Relaxed structures: P41212 MgAs4(100) on P-3m1 Ge2Sb2Te5(0001)

2 cells of MgAs4(100) on 11 of Ge2Sb2Te5(0001), with [010] along [5-4-10]; the film is strained by +4.7% and −4.3% in the plane and −0.3% along its normal. The learned potential PET-MAD placed the film on the substrate, for up to three pairs of terminations. DFT then relaxed up to 6 Å on each side of the interface, with the rest of the substrate held and the rest of the film rigid, and the same atoms of each slab alone.

The strained slab of P41212 MgAs4(100) alone (144 As and 36 Mg atoms), relaxed in r2SCAN+rVV10:
180
Lattice="-2.1216 11.0243 0 -14.8514 -3.6748 0 0 0 40.32" pbc="T T F"
As -6.584 2.019 7.356
As -7.644 7.531 7.356
Mg -4.911 3.998 7.524
Mg -5.972 9.51 7.523
As -2.364 3.506 7.978
As -3.425 9.017 7.976
As -4.79 0.821 8.388
As -5.851 6.333 8.388
As -0.49 0.101 8.952
As -1.55 5.615 8.952
Mg -7.972 2.734 9.478
Mg -9.032 8.246 9.478
As -3.439 2.36 9.818
As -4.499 7.872 9.818
As -5.478 -0.66 10.216
As -6.539 4.852 10.216
As -9.258 -2.105 10.665
As -14.932 0.999 10.656
As -10.319 3.408 10.664
As -15.993 6.511 10.657
As -1.854 0.823 10.86
As -2.915 6.335 10.86
As -12.865 -2.532 11.215
As -7.088 0.775 11.221
As -13.926 2.98 11.214
As -8.15 6.287 11.222
As -10.937 1.252 11.687
As -11.999 6.763 11.687
Mg -4.471 4.246 11.781
Mg -5.532 9.757 11.78
Mg -15.117 -1.294 12.408
Mg -16.178 4.218 12.408
As -8.14 -1.005 12.537
As -9.201 4.507 12.537
As -6.041 2.183 12.883
As -7.102 7.694 12.883
As -12.602 2.265 13.151
As -13.662 7.777 13.151
As -2.447 3.581 13.382
As -3.508 9.093 13.382
As -9.614 0.591 13.627
As -10.675 6.104 13.627
As -4.482 0.589 13.797
As -5.542 6.101 13.797
As -13.422 0.154 14.002
As -14.482 5.667 14.002
As -0.578 0.134 14.408
As -1.639 5.646 14.408
Mg -8.064 2.681 14.514
Mg -9.125 8.193 14.514
Mg -11.266 -0.983 15.106
Mg -12.327 4.529 15.106
As -3.444 2.328 15.225
As -4.505 7.84 15.225
As -5.476 -0.773 15.551
As -6.537 4.739 15.551
As -14.807 0.928 15.839
As -15.868 6.44 15.839
As -9.075 -2.185 16.076
As -10.135 3.327 16.076
As -1.913 0.806 16.314
As -2.974 6.319 16.314
As -7.036 0.787 16.486
As -8.097 6.299 16.486
As -12.944 -2.45 16.694
As -14.005 3.062 16.694
As -10.943 1.251 17.095
As -12.004 6.763 17.095
Mg -4.511 4.21 17.211
Mg -5.571 9.723 17.211
Mg -15.101 -1.307 17.797
Mg -16.161 4.205 17.797
As -8.072 -0.95 17.921
As -9.133 4.562 17.921
As -6.039 2.147 18.237
As -7.1 7.659 18.237
As -12.623 2.291 18.534
As -13.684 7.803 18.534
As -2.438 3.565 18.771
As -3.499 9.077 18.771
As -9.606 0.574 19
As -10.667 6.086 19
As -4.482 0.589 19.181
As -5.542 6.101 19.181
As -13.422 0.154 19.387
As -14.482 5.667 19.387
As -0.578 0.134 19.793
As -1.639 5.646 19.793
Mg -8.064 2.681 19.898
Mg -9.125 8.193 19.898
Mg -11.266 -0.983 20.49
Mg -12.327 4.529 20.49
As -3.444 2.328 20.61
As -4.505 7.84 20.61
As -5.476 -0.773 20.935
As -6.537 4.739 20.935
As -14.807 0.928 21.223
As -15.868 6.44 21.223
As -9.075 -2.185 21.46
As -10.135 3.327 21.46
As -1.913 0.806 21.698
As -2.974 6.319 21.698
As -7.036 0.787 21.871
As -8.097 6.299 21.871
As -12.944 -2.45 22.078
As -14.005 3.062 22.078
As -10.943 1.251 22.479
As -12.004 6.763 22.479
Mg -4.511 4.21 22.595
Mg -5.571 9.723 22.595
Mg -15.101 -1.307 23.181
Mg -16.161 4.205 23.181
As -8.072 -0.95 23.305
As -9.133 4.562 23.305
As -6.039 2.147 23.622
As -7.1 7.659 23.622
As -12.623 2.291 23.918
As -13.684 7.803 23.918
As -2.438 3.565 24.155
As -3.499 9.077 24.155
As -9.606 0.574 24.384
As -10.667 6.086 24.384
As -4.482 0.589 24.565
As -5.542 6.101 24.565
As -13.422 0.154 24.771
As -14.482 5.667 24.771
As -0.578 0.134 25.177
As -1.639 5.646 25.177
Mg -8.064 2.681 25.282
Mg -9.125 8.193 25.282
Mg -11.266 -0.983 25.875
Mg -12.327 4.529 25.875
As -3.444 2.328 25.994
As -4.505 7.84 25.994
As -5.476 -0.773 26.319
As -6.537 4.739 26.319
As -14.807 0.928 26.607
As -15.868 6.44 26.607
As -9.075 -2.185 26.844
As -10.135 3.327 26.844
As -1.911 0.83 27.074
As -2.972 6.342 27.074
As -7.062 0.793 27.217
As -8.123 6.305 27.217
As -12.991 -2.433 27.401
As -14.052 3.08 27.401
As -10.856 1.194 27.829
As -11.917 6.706 27.829
Mg -4.525 4.325 28.026
Mg -5.585 9.838 28.026
Mg -15.168 -1.303 28.61
Mg -16.228 4.209 28.61
As -7.996 -0.975 28.693
As -9.057 4.537 28.693
As -6.049 2.142 28.941
As -7.11 7.654 28.941
As -12.605 2.236 29.13
As -13.666 7.748 29.13
As -2.485 3.629 29.58
As -3.546 9.141 29.58
As -9.551 0.522 29.776
As -4.522 0.674 29.844
As -10.612 6.034 29.776
As -5.583 6.186 29.844
As -13.445 0.203 30.072
As -14.506 5.716 30.072
As -0.608 0.201 30.545
As -1.668 5.713 30.545
Mg -11.363 -1.184 30.811
Mg -12.424 4.328 30.811
As -3.573 2.323 31.353
As -4.634 7.835 31.353
As -14.626 1.231 31.93
As -15.687 6.743 31.93
As -1.976 0.847 32.446
As -3.037 6.359 32.446
Mg -14.716 -1.297 32.785
Mg -15.776 4.216 32.785
As -12.402 -2.424 32.895
As -13.463 3.088 32.895
